Relaxed structures from a DFT study of an O vacancy near the interface of amorphous HfO2 on amorphous SiO2

They can include metastable forms and reference structures, such as a clean host or a free molecule. Learned potentials proposed many of the starting structures, and made any amorphous part.

A periodic cell (Hf40O149Si35, charge +2), relaxed in HSE06:
224
Lattice="11 0 0 0 11 0 0 0 24.3671" pbc="T T T"
O 3.926 5.823 0.003
O 7.012 3.683 0.068
Hf 7.977 7.413 0.051
Si 7.989 2.39 0.162
Hf 3.308 10.773 0.215
O 0.866 8.65 0.515
O 1.115 3.31 0.555
O 7.049 1.266 0.925
Hf 4.322 7.563 0.888
O 9.298 2.849 1.04
Hf 10.556 4.689 1.099
O 6.214 8.114 1.127
Hf 10.81 10.282 1.2
O 1.555 0.273 1.283
O 9.029 8.748 1.306
Hf 7.318 10.15 1.431
O 8.672 5.914 1.458
O 3.975 0.906 1.848
O 3.495 9.318 1.81
O 9.117 0.184 1.913
Hf 2.221 2.147 2.036
O 0.621 5.925 2.262
O 4.199 3.384 2.482
O 3.417 6.736 2.498
Hf 5.666 1.976 2.671
O 0.168 9.12 2.912
O 5.847 10.821 2.88
O 0.237 1.679 2.971
Hf 9.268 1.935 3.045
O 7.391 3.033 2.95
O 9.802 4.187 3.178
Hf 7.857 5.005 3.153
Hf 1.603 7.654 3.183
O 7.559 9.169 3.225
Hf 9.32 8.274 3.334
O 1.716 3.636 3.4
Hf 3.714 10.502 3.447
Hf 3.908 5.044 3.647
O 5.925 5.483 3.618
O 2.566 1.07 3.902
O 8.189 0.617 4.284
Hf 0.369 5.038 4.282
O 8.307 6.684 4.289
O 10.901 7.143 4.378
O 2.69 8.842 4.427
O 5.351 1.709 4.606
O 2.153 6.043 4.626
Hf 6.68 10.108 4.779
Hf 1.114 2.041 4.929
O 9.97 2.371 5.154
O 9.258 9.104 5.237
O 4.681 10.187 5.157
O 3.853 3.913 5.357
O 7.61 4.452 5.411
O 6.125 8.185 5.354
O 0.266 0.218 5.559
Hf 6.505 6.235 5.627
O 4.44 6.329 5.551
O 1.215 3.907 5.818
Hf 9.185 0.417 6.008
O 10.147 5.343 5.961
Hf 4.087 8.389 6.022
Hf 9.797 7.349 6.162
Hf 4.424 2.184 6.294
Hf 9.059 3.675 6.507
O 2.405 1.629 6.6
Hf 2.689 5.164 6.578
O 7.305 10.686 6.629
O 8.353 1.881 7.124
O 8.046 6.823 7.072
Hf 0.836 10.128 7.076
O 0.386 8.095 7.186
O 2.738 9.627 7.387
O 4.868 0.542 7.512
O 3.172 7.004 7.495
O 5.868 2.838 7.59
O 9.859 10.375 7.666
O 5.075 8.766 7.756
O 5.809 5.666 7.946
O 3.359 3.693 7.952
O 1.149 5.614 8.033
O 0.037 3.05 8.106
Hf 6.766 0.96 8.172
O 8.856 4.348 8.409
Hf 1.839 2.235 8.489
O 0.942 0.409 8.624
Hf 1.647 7.484 8.846
Hf 7.721 5.996 8.916
Hf 4.051 10.306 8.906
Hf 4.794 7.219 8.982
Hf 5.08 3.934 9.227
Hf 10.812 4.654 9.295
O 3.325 1.246 9.528
O 6.118 10.364 9.534
O 8.427 1.136 9.599
Hf 10.145 10.881 9.63
O 9.568 6.423 9.677
O 3.333 8.436 9.739
O 6.644 7.492 9.82
O 0.417 8.92 9.754
O 3.793 5.734 9.909
O 5.944 2.151 10.066
O 6.869 4.55 10.126
O 1.361 3.559 10.341
O 9.017 9.364 10.361
O 1.045 6.307 10.488
Hf 7.956 2.835 10.601
O 9.79 3.67 10.926
Hf 7.109 9.241 10.872
O 3.976 3.619 11.011
Hf 10.267 7.782 10.979
O 10.842 0.916 11.122
O 3.988 10.555 11.231
Hf 4.177 1.676 11.389
Hf 2.538 5.06 11.406
Hf 0.257 2.615 11.941
O 5.383 8.403 12.085
O 8.408 7.711 12.155
O 7.21 10.635 12.247
O 2.377 1.861 12.393
O 7.888 2.192 12.428
Si 4.096 9.481 12.379
O 0.154 7.615 12.687
O 5.426 1.492 12.913
Si 6.947 1.014 13.014
O 0.981 4.349 13.008
O 2.77 8.782 12.973
O 3.298 5.785 13.066
O 0.347 1.961 13.847
Si 8.26 7.487 13.755
Si 5.675 8.493 13.795
O 4.873 9.904 13.796
Si 1.872 1.47 13.917
O 7.804 5.975 14.115
O 1.924 10.9 14.117
O 9.671 4.158 14.325
Si 0.037 7.53 14.276
O 7.185 8.612 14.26
Si 4.139 5.853 14.416
O 5.126 7.137 14.361
Si 2.229 9.378 14.416
Si 0.273 4.532 14.497
O 7.423 0.738 14.588
O 4.987 4.485 14.595
O 9.514 7.899 14.658
O 0.446 6.099 14.826
O 2.871 2.158 14.96
O 0.915 8.668 14.952
Si 8.427 4.846 15.113
O 7.258 3.838 15.64
O 3.264 9.214 15.617
Si 8.194 0.175 15.793
O 3.409 6.123 15.848
O 0.776 3.872 15.892
Si 5.656 3.869 15.94
O 9.701 0.466 16.068
O 5.114 2.37 16.264
Si 3.541 1.995 16.424
O 9.081 5.548 16.397
O 3.26 0.525 16.997
Si 3.555 9.949 17.005
O 7.574 10.395 16.972
O 0.749 1.528 17.099
Si 1.161 3.103 17.249
O 5.162 4.769 17.207
O 5.14 9.889 17.176
Si 4.209 6.097 17.266
O 2.774 3.069 17.387
Si 10.394 0.819 17.535
O 5.308 7.256 17.581
Si 9.006 5.778 17.977
O 2.735 9.136 18.112
Si 6.394 10.149 18.083
O 9.458 1.895 18.299
O 7.686 6.571 18.325
O 3.108 6.409 18.413
O 10.294 6.616 18.437
O 10.531 10.535 18.482
O 0.4 3.608 18.6
O 8.887 4.378 18.752
Si 6.39 7.327 18.787
O 6.305 0.417 19.048
O 6.779 8.884 18.971
Si 9.908 3.22 19.148
Si 2.736 7.854 19.098
O 1.288 7.694 19.715
Si 10.76 7.266 19.832
Si 10.031 10.21 20.009
O 5.869 6.76 20.204
O 9.935 8.62 20.163
O 3.778 8.291 20.259
O 8.582 10.84 20.259
Si 7.136 0.513 20.44
O 7.276 2.079 20.735
O 9.743 2.951 20.743
O 10.509 6.194 21.026
O 0.063 10.899 21.048
Si 4.76 7.415 21.195
Si 8.37 2.861 21.619
O 6.349 10.772 21.618
O 3.847 6.253 21.823
O 7.766 4.306 21.991
O 5.496 8.378 22.278
O 0.992 7.555 22.542
Si 0.484 0.294 22.55
O 0.991 1.844 22.587
Si 10.627 6.625 22.59
O 5.164 4.183 22.677
O 2.542 4.097 22.793
Si 6.125 9.768 22.842
Si 3.839 5.082 22.943
O 1.787 10.268 22.937
O 8.524 2.045 23.028
O 9.355 7.476 23.042
Si 6.651 4.605 23.136
Si 1.899 2.812 23.529
Si 1.644 8.648 23.489
O 6.737 6.133 23.564
O 10.736 5.405 23.657
O 7.454 9.458 23.738
O 10.44 10.915 23.687
O 3.223 8.549 23.816
O 5.16 10.481 23.932
O 3.014 1.85 24.202

A periodic cell (Hf40O149Si35, charge +1, net moment 1 μB), relaxed in HSE06:
224
Lattice="11 0 0 0 11 0 0 0 24.3671" pbc="T T T"
O 3.897 5.836 0.024
Hf 7.951 7.426 0.049
O 7.019 3.659 0.111
Si 8.017 2.377 0.178
Hf 3.284 10.8 0.245
O 0.875 8.631 0.51
O 1.081 3.329 0.552
O 7.094 1.234 0.947
Hf 4.311 7.581 0.901
O 9.32 2.84 1.058
Hf 10.544 4.727 1.07
O 6.207 8.145 1.15
Hf 10.823 10.25 1.171
O 1.506 0.315 1.336
O 9.02 8.745 1.328
O 8.656 5.899 1.42
Hf 7.353 10.14 1.47
O 3.489 9.344 1.814
O 3.97 0.911 1.877
O 9.201 0.199 1.981
Hf 2.269 2.236 2.065
O 0.567 5.989 2.237
O 4.32 3.355 2.436
O 3.402 6.761 2.506
Hf 5.718 1.944 2.689
O 0.178 9.124 2.932
O 5.842 10.793 2.88
O 7.444 2.998 2.978
O 0.333 1.916 3.098
Hf 9.3 1.948 3.093
Hf 7.848 4.999 3.12
O 1.99 3.955 3.164
O 9.813 4.197 3.179
Hf 1.603 7.659 3.22
O 7.586 9.187 3.274
Hf 9.342 8.287 3.389
Hf 3.696 10.517 3.473
Hf 3.849 4.997 3.572
O 5.94 5.485 3.561
O 2.576 1.127 3.94
Hf 0.41 5.015 4.231
O 8.203 0.601 4.329
O 8.305 6.669 4.272
O 10.886 7.106 4.394
O 2.714 8.851 4.428
O 5.399 1.673 4.63
O 2.146 6.081 4.668
Hf 6.655 10.139 4.799
Hf 1.079 1.893 5.068
O 9.945 2.291 5.208
O 4.66 10.207 5.186
O 3.925 3.912 5.326
O 9.281 9.057 5.309
O 7.591 4.434 5.388
O 6.115 8.206 5.353
O 4.46 6.331 5.544
Hf 6.508 6.239 5.561
O 0.261 0.136 5.746
O 1.293 3.827 5.66
O 10.18 5.263 5.963
Hf 4.103 8.387 6.047
Hf 9.16 0.359 6.087
Hf 9.8 7.26 6.203
Hf 4.458 2.198 6.315
Hf 9.016 3.645 6.501
Hf 2.761 5.159 6.531
O 2.455 1.606 6.652
O 7.269 10.681 6.659
O 7.999 6.77 7.041
O 0.432 8.018 7.13
O 8.365 1.848 7.193
Hf 0.75 10.047 7.32
O 2.701 9.637 7.423
O 3.246 6.978 7.495
O 4.869 0.561 7.551
O 5.904 2.854 7.612
O 5.075 8.766 7.795
O 9.754 10.35 7.818
O 3.415 3.677 7.935
O 0.073 3.051 7.983
O 1.252 5.534 7.967
O 5.828 5.693 8.064
Hf 6.76 0.976 8.222
O 8.835 4.317 8.401
Hf 1.87 2.236 8.508
O 0.854 0.483 8.757
Hf 1.699 7.429 8.751
Hf 4.037 10.306 8.929
Hf 7.784 6.022 8.953
Hf 4.85 7.257 9.1
Hf 10.816 4.631 9.165
O 9.775 6.521 9.216
Hf 5.101 3.968 9.259
O 6.124 10.374 9.542
O 3.303 1.221 9.572
O 0.458 8.954 9.567
O 8.408 1.092 9.701
O 3.285 8.442 9.701
Hf 10.111 10.875 9.787
O 3.825 5.73 9.924
O 6.741 7.546 9.879
O 5.941 2.163 10.096
O 6.903 4.565 10.168
O 1.375 3.52 10.275
O 1.076 6.286 10.419
O 9.083 9.284 10.627
Hf 7.925 2.834 10.68
O 9.815 3.647 10.843
Hf 10.444 7.655 10.867
Hf 7.128 9.347 10.906
O 3.949 3.604 11.045
O 10.763 0.9 11.321
O 4.042 10.552 11.259
Hf 2.549 5.063 11.434
Hf 4.155 1.659 11.459
O 8.94 6.62 11.771
O 4.901 8.132 11.831
Hf 0.287 2.678 11.867
O 7.172 10.747 12.232
Si 3.993 9.443 12.393
O 2.353 1.773 12.504
O 7.793 2.279 12.508
O 0.339 7.77 12.575
O 1.011 4.433 12.821
O 7.217 8.08 12.892
O 5.364 1.476 12.989
O 2.573 9.14 13.036
O 3.35 5.763 13.09
Si 6.913 1.055 13.152
Si 8.372 6.923 13.233
Si 5.666 8.095 13.336
O 5.053 9.553 13.679
Si 1.783 1.522 14.041
O 0.452 2.457 13.972
O 7.704 5.673 13.982
Si 0.015 7.44 14.119
O 1.255 0.023 14.214
O 9.399 7.644 14.236
O 5.346 6.902 14.29
O 9.661 4.063 14.361
Si 0.297 4.341 14.423
Si 4.198 5.748 14.443
Si 1.905 9.58 14.469
O 0.401 5.986 14.603
O 7.374 0.78 14.674
O 4.905 4.316 14.672
O 0.792 8.556 14.983
O 2.889 1.914 15.114
Si 8.394 4.72 15.117
O 3.07 9.688 15.545
Si 8.313 10.758 15.531
O 7.234 3.744 15.705
O 3.5 6.18 15.844
O 0.847 4.016 15.94
O 9.664 0.498 16.036
Si 5.645 3.765 16.021
O 8.969 5.583 16.346
O 5.08 2.306 16.423
Si 3.511 1.955 16.621
O 7.632 10.322 16.93
Si 3.537 10.025 17.039
O 0.681 1.626 17.064
O 5.128 9.916 17.078
O 5.187 4.746 17.239
Si 1.129 3.175 17.277
Si 4.26 6.083 17.283
O 3.247 0.57 17.386
Si 10.309 0.88 17.459
O 2.743 3.12 17.452
O 5.341 7.249 17.583
Si 8.985 5.816 17.933
O 2.779 9.006 18.011
Si 6.423 10.188 17.964
O 9.414 1.943 18.3
O 3.152 6.344 18.434
O 10.317 6.607 18.371
O 7.745 6.691 18.364
O 10.548 10.625 18.452
O 0.357 3.669 18.625
O 8.845 4.428 18.726
Si 6.405 7.39 18.798
O 6.322 0.448 18.969
O 6.685 8.958 18.974
Si 9.857 3.259 19.136
Si 2.756 7.799 19.077
O 1.301 7.656 19.68
Si 10.756 7.28 19.767
Si 10.041 10.254 19.95
O 9.96 8.654 20.074
O 5.89 6.788 20.209
O 8.591 10.862 20.244
O 3.761 8.269 20.261
Si 7.125 0.504 20.372
O 7.24 2.063 20.746
O 9.692 2.997 20.738
O 10.468 6.242 20.99
O 0.064 10.897 21.04
Si 4.767 7.418 21.196
Si 8.332 2.856 21.617
O 6.35 10.741 21.557
O 3.875 6.239 21.834
O 7.718 4.293 22.019
O 5.488 8.377 22.296
Si 0.471 0.293 22.539
O 0.965 7.588 22.516
O 0.987 1.84 22.597
Si 10.595 6.661 22.553
O 2.524 4.106 22.804
O 5.139 4.158 22.75
Si 6.096 9.799 22.818
O 8.524 2.048 23.034
Si 3.826 5.085 22.968
O 9.322 7.503 23.032
O 1.778 10.278 22.955
Si 6.63 4.584 23.186
Si 1.873 2.823 23.544
Si 1.646 8.649 23.478
O 10.716 5.439 23.622
O 6.713 6.115 23.613
O 10.425 10.907 23.676
O 3.218 8.543 23.819
O 7.404 9.496 23.763
O 5.081 10.54 23.842
O 2.99 1.883 24.25

A periodic cell (Hf40O149Si35, charge +1, net moment 1 μB), relaxed in HSE06:
224
Lattice="11 0 0 0 11 0 0 0 24.3671" pbc="T T T"
O 6.997 3.703 0.135
Hf 7.95 7.448 0.093
Si 7.981 2.413 0.218
Hf 3.335 10.806 0.235
O 1.114 3.354 0.591
O 0.897 8.662 0.594
Hf 4.324 7.575 0.906
O 7.034 1.284 0.964
O 9.289 2.874 1.097
Hf 10.547 4.707 1.144
O 6.207 8.162 1.153
Hf 10.817 10.31 1.246
O 1.561 0.297 1.31
O 9.023 8.782 1.329
O 8.659 5.966 1.528
Hf 7.325 10.176 1.46
O 3.555 9.362 1.806
O 9.111 0.21 1.939
O 3.982 0.934 1.883
Hf 2.216 2.161 2.068
O 0.62 5.933 2.296
O 4.189 3.413 2.516
O 3.403 6.755 2.506
Hf 5.657 2.001 2.706
O 5.858 10.84 2.91
O 0.22 1.657 3.007
O 7.386 3.046 2.998
O 0.147 9.134 2.958
Hf 9.261 1.945 3.096
O 9.798 4.202 3.224
Hf 7.853 5.02 3.211
Hf 1.58 7.656 3.209
O 7.549 9.166 3.248
O 1.672 3.626 3.429
Hf 9.305 8.271 3.362
Hf 3.722 10.515 3.472
O 5.924 5.507 3.642
Hf 3.92 5.08 3.673
O 2.555 1.073 3.931
O 8.189 0.614 4.326
Hf 0.368 5.039 4.33
O 8.305 6.692 4.355
O 10.88 7.137 4.405
O 2.713 8.841 4.416
O 5.331 1.719 4.629
O 2.148 6.056 4.645
Hf 6.679 10.103 4.809
Hf 1.101 2.036 4.966
O 9.958 2.374 5.191
O 4.684 10.192 5.182
O 9.236 9.104 5.267
O 3.852 3.923 5.36
O 7.608 4.459 5.448
O 6.117 8.184 5.39
O 0.246 0.215 5.633
O 4.435 6.328 5.569
Hf 6.502 6.237 5.698
O 1.23 3.915 5.841
O 10.148 5.34 6.031
Hf 4.087 8.393 6.05
Hf 9.168 0.402 6.059
Hf 9.776 7.344 6.2
Hf 4.406 2.203 6.319
O 2.389 1.642 6.624
Hf 9.052 3.666 6.56
Hf 2.712 5.171 6.601
O 7.281 10.687 6.661
O 8.019 6.835 7.102
O 0.42 8.07 7.141
O 8.345 1.873 7.167
Hf 0.791 10.117 7.155
O 2.718 9.652 7.375
O 4.844 0.562 7.524
O 3.196 7.018 7.51
O 5.872 2.869 7.578
O 9.8 10.326 7.726
O 5.065 8.779 7.792
O 10.997 3.076 8.049
O 3.374 3.687 7.955
O 5.821 5.736 7.988
O 1.22 5.58 8.078
Hf 6.734 0.985 8.197
Hf 1.805 2.25 8.505
O 8.787 4.302 8.473
O 0.865 0.456 8.652
Hf 1.655 7.482 8.801
Hf 3.992 10.328 8.909
Hf 7.772 6.053 8.978
Hf 4.827 7.278 9.085
Hf 5.093 3.971 9.23
Hf 10.785 4.647 9.264
O 9.717 6.5 9.383
O 3.278 1.231 9.533
O 8.386 1.061 9.639
O 0.419 8.959 9.642
O 6.039 10.401 9.562
O 3.279 8.471 9.711
Hf 10.112 10.801 9.706
O 3.804 5.757 9.92
O 6.719 7.552 9.88
O 5.937 2.178 10.029
O 6.854 4.601 10.155
O 1.35 3.554 10.31
O 1.071 6.355 10.541
Hf 7.952 2.869 10.556
O 9.027 9.264 10.604
O 9.804 3.672 10.895
Hf 7.068 9.375 10.909
O 3.959 3.614 10.98
Hf 10.429 7.698 10.986
O 10.814 0.916 11.127
O 3.877 10.581 11.327
Hf 4.138 1.676 11.411
Hf 2.543 5.039 11.4
O 5.082 8.288 11.817
Hf 0.239 2.613 11.948
O 9.041 6.654 12.043
O 7.162 10.81 12.193
O 2.353 1.879 12.426
O 7.801 2.349 12.39
Si 4.026 9.462 12.429
O 0.248 8.132 12.687
O 5.364 1.553 12.925
O 0.985 4.359 12.961
O 3.363 5.733 13.035
O 7.298 8.191 13.025
Si 6.918 1.154 13.063
O 2.776 8.794 13.175
Si 5.739 8.214 13.39
Si 8.426 7.05 13.459
O 5.096 9.668 13.704
O 0.313 1.976 13.847
Si 1.837 1.491 13.958
O 5.321 6.971 14.23
Si 0.009 7.712 14.22
O 1.897 10.925 14.188
O 9.675 4.151 14.314
O 7.736 5.84 14.254
Si 0.256 4.62 14.436
Si 4.213 5.782 14.38
O 9.41 7.832 14.473
O 7.41 0.966 14.582
O 4.974 4.383 14.64
O 0.417 6.212 14.575
Si 2.22 9.425 14.591
O 2.819 2.198 15.004
O 0.894 8.698 15.126
Si 8.432 4.72 15.208
Si 8.114 10.801 15.466
O 3.337 9.365 15.737
O 7.234 3.773 15.772
O 3.466 6.209 15.756
O 0.798 4.055 15.854
Si 5.626 3.828 16.027
O 9.368 0.399 16.282
O 4.999 2.381 16.415
Si 3.415 2.038 16.505
O 9.188 5.366 16.472
O 7.029 10.269 16.539
O 0.481 1.683 16.981
O 3.047 0.588 17.081
Si 1.017 3.202 17.21
O 5.132 4.836 17.212
Si 4.212 6.183 17.204
Si 3.399 10.026 17.21
O 2.621 3.116 17.427
O 5.269 7.381 17.492
Si 10.192 0.899 17.551
O 4.83 10.016 17.875
Si 8.95 5.761 18.009
Si 6.395 10.198 18.004
O 7.566 6.509 18.107
O 2.43 9.123 18.129
O 3.089 6.452 18.331
O 9.357 1.967 18.44
O 10.167 6.687 18.49
O 10.547 10.672 18.545
O 0.283 3.724 18.573
Si 6.399 7.411 18.662
O 6.954 8.915 18.812
O 6.696 0.477 18.923
O 8.802 4.461 18.938
Si 2.652 7.837 19.088
Si 9.848 3.287 19.232
O 1.282 7.49 19.794
Si 10.714 7.27 19.882
O 5.878 6.873 20.097
Si 10.137 10.284 20.064
O 3.721 8.298 20.219
O 10.028 8.692 20.204
Si 7.266 0.536 20.424
O 8.737 10.913 20.502
O 7.297 2.097 20.803
O 9.768 3.011 20.839
O 10.413 6.229 21.093
Si 4.76 7.454 21.123
O 0.228 10.912 21.083
O 6.365 10.737 21.492
Si 8.383 2.887 21.685
O 3.907 6.25 21.776
O 7.769 4.328 22.067
O 5.485 8.399 22.233
Si 0.531 0.314 22.602
Si 10.586 6.672 22.642
O 0.961 7.59 22.601
O 1.01 1.87 22.651
O 5.166 4.188 22.717
O 2.542 4.132 22.804
Si 6.113 9.805 22.77
Si 3.849 5.114 22.929
O 1.82 10.287 23.021
O 8.531 2.069 23.097
O 9.329 7.541 23.096
Si 6.642 4.619 23.196
Si 1.912 2.858 23.572
O 6.718 6.148 23.629
Si 1.651 8.66 23.551
O 10.694 5.452 23.712
O 7.395 9.503 23.749
O 10.466 10.915 23.716
O 3.232 8.538 23.841
O 5.102 10.569 23.782
O 3.022 1.907 24.265
O 3.915 5.857 24.354

A periodic cell (Hf40O149Si35), relaxed in HSE06:
224
Lattice="11 0 0 0 11 0 0 0 24.3671" pbc="T T T"
O 7.027 3.685 0.097
Hf 8.016 7.372 0.149
Si 7.998 2.385 0.213
Hf 3.31 10.761 0.232
O 0.787 8.71 0.523
O 1.171 3.275 0.563
O 7.028 1.266 0.937
Hf 4.325 7.588 0.885
O 9.305 2.826 1.102
Hf 10.592 4.641 1.163
O 6.228 8.064 1.19
O 1.605 0.259 1.275
Hf 10.805 10.352 1.311
O 9.026 8.743 1.375
O 8.716 5.87 1.523
Hf 7.272 10.113 1.463
O 3.978 0.901 1.874
O 3.479 9.3 1.852
O 9.04 0.163 1.955
Hf 2.211 2.098 2.069
O 0.665 5.877 2.292
O 4.189 3.399 2.525
O 3.45 6.712 2.47
Hf 5.654 1.972 2.703
O 0.191 1.471 2.948
O 5.848 10.809 2.917
O 7.386 3.018 2.99
O 0.199 9.113 2.958
Hf 9.259 1.892 3.108
O 9.831 4.139 3.234
Hf 7.91 4.974 3.245
Hf 1.64 7.632 3.229
O 7.548 9.147 3.277
O 1.567 3.493 3.414
Hf 9.336 8.284 3.397
Hf 3.736 10.468 3.495
Hf 4.017 5.091 3.683
O 5.992 5.512 3.65
O 2.55 1.013 3.92
Hf 0.409 4.996 4.329
O 8.359 6.683 4.346
O 8.203 0.591 4.351
O 10.932 7.112 4.399
O 2.763 8.779 4.45
O 5.347 1.698 4.628
O 2.208 5.997 4.598
Hf 6.692 10.1 4.838
Hf 1.129 1.986 4.988
O 10.008 2.332 5.181
O 4.704 10.173 5.204
O 3.897 3.903 5.334
O 9.286 9.096 5.287
O 7.675 4.443 5.449
O 6.168 8.18 5.453
O 4.498 6.302 5.583
O 0.295 0.174 5.685
Hf 6.561 6.236 5.717
O 1.286 3.887 5.823
O 10.201 5.312 6.023
Hf 9.211 0.356 6.076
Hf 4.138 8.376 6.132
Hf 9.844 7.313 6.202
Hf 4.457 2.209 6.343
O 2.438 1.652 6.617
Hf 9.119 3.629 6.584
Hf 2.764 5.163 6.593
O 7.314 10.666 6.681
O 8.384 1.849 7.146
O 8.082 6.802 7.076
O 0.466 8.052 7.13
Hf 0.839 10.092 7.23
O 3.154 7.031 7.437
O 2.786 9.707 7.359
O 4.896 0.567 7.533
O 5.925 2.892 7.589
O 9.82 10.32 7.754
O 3.438 3.692 7.943
O 5.093 8.732 7.893
O 0.03 3.067 8.02
O 1.272 5.526 8.045
O 5.861 5.781 8.074
Hf 6.778 0.985 8.224
Hf 1.847 2.255 8.505
O 8.832 4.264 8.491
O 0.896 0.475 8.683
Hf 1.695 7.434 8.789
Hf 4.046 10.337 8.948
Hf 7.821 6.043 8.957
Hf 5.137 4.013 9.236
Hf 10.853 4.644 9.255
O 9.809 6.496 9.319
Hf 4.934 7.377 9.354
O 3.337 1.262 9.512
O 8.454 1.133 9.625
O 0.453 8.952 9.587
O 6.111 10.436 9.566
O 3.222 8.483 9.673
Hf 10.108 10.817 9.725
O 6.957 7.599 9.822
O 3.844 5.781 9.921
O 5.988 2.21 10.039
O 6.9 4.63 10.184
O 1.417 3.553 10.282
O 1.119 6.299 10.514
Hf 8.003 2.918 10.565
O 9.095 9.279 10.654
O 9.868 3.701 10.896
Hf 10.459 7.7 10.927
O 4.007 3.64 11.011
Hf 7.082 9.36 10.985
O 10.849 0.921 11.129
O 5.171 8.353 11.332
O 3.927 10.582 11.29
Hf 4.205 1.668 11.392
Hf 2.64 5.093 11.453
Hf 0.307 2.622 11.894
O 9.03 6.691 11.96
O 7.336 10.953 12.062
Si 4.253 9.335 12.264
O 2.39 1.864 12.361
O 7.868 2.468 12.433
O 0.399 7.959 12.618
O 5.447 1.608 12.902
Si 7.005 1.211 12.999
O 1.053 4.359 12.979
O 3.563 5.986 12.96
O 7.367 8.324 13.031
O 3.03 8.726 13.126
Si 8.453 7.126 13.374
O 5.293 9.827 13.441
O 0.332 1.908 13.769
Si 1.853 1.419 13.859
O 1.983 10.854 14.073
O 9.639 4.204 14.249
O 7.736 5.937 14.19
Si 0.116 7.645 14.164
Si 6.295 8.82 14.232
Si 4.4 6.165 14.328
Si 0.24 4.585 14.413
O 5.454 7.426 14.407
O 9.514 7.853 14.373
O 7.476 0.834 14.498
Si 2.381 9.37 14.478
O 5.094 4.712 14.578
O 0.447 6.158 14.655
O 2.784 2.162 14.925
O 1.055 8.633 15.014
Si 8.397 4.793 15.133
Si 7.536 10.64 15.567
O 7.203 3.841 15.713
O 3.513 6.414 15.682
O 3.438 9.372 15.705
O 0.661 3.874 15.797
Si 5.589 3.989 15.944
O 4.899 2.561 16.296
O 8.999 10.786 16.312
Si 3.37 2.048 16.42
O 9.101 5.457 16.422
O 6.449 10.956 16.71
O 0.153 1.415 16.777
O 3.157 0.569 17.001
Si 0.793 2.908 17.077
Si 4.227 6.319 17.137
O 5.071 4.925 17.181
Si 3.318 9.993 17.196
Si 9.876 0.615 17.414
O 2.387 2.906 17.381
O 5.368 7.444 17.373
Si 8.889 5.696 17.993
O 2.237 9.149 18.053
O 4.606 9.828 18.119
Si 6.101 10.355 18.147
O 9.022 1.764 18.212
O 3.134 6.601 18.289
O 7.607 6.577 18.26
O 0.045 3.416 18.427
O 10.164 6.492 18.544
Si 6.43 7.564 18.589
O 7.01 9.078 18.552
O 10.345 10.584 18.574
O 8.618 4.303 18.753
Si 9.582 3.055 19.034
Si 2.552 7.912 19.07
O 6.232 0.486 19.253
O 1.196 7.489 19.755
Si 10.646 7.192 19.903
O 5.827 7.167 20.032
Si 9.928 10.2 20.093
O 9.889 8.593 20.21
O 3.547 8.371 20.279
O 8.489 10.8 20.485
Si 7.057 0.511 20.619
O 9.604 2.83 20.651
O 7.146 2.074 20.941
O 10.42 6.158 21.131
Si 4.663 7.531 21.098
O 10.987 10.869 21.126
Si 8.343 2.848 21.675
O 3.92 6.213 21.663
O 6.234 10.775 21.78
O 7.809 4.325 22.037
O 5.366 8.387 22.3
Si 0.452 0.319 22.598
O 0.995 1.862 22.585
O 1.006 7.525 22.594
O 5.198 4.204 22.685
Si 10.636 6.6 22.674
O 2.583 4.094 22.776
Si 3.866 5.116 22.864
Si 6.098 9.692 22.942
O 1.754 10.284 22.945
O 8.58 2.067 23.089
Si 6.678 4.619 23.171
O 9.396 7.472 23.154
Si 1.947 2.801 23.52
Si 1.591 8.68 23.521
O 6.763 6.143 23.6
O 10.762 5.371 23.723
O 7.467 9.361 23.75
O 10.45 10.999 23.791
O 3.173 8.603 23.856
O 3.065 1.81 24.145
O 5.234 10.341 24.161
O 3.913 5.915 24.257
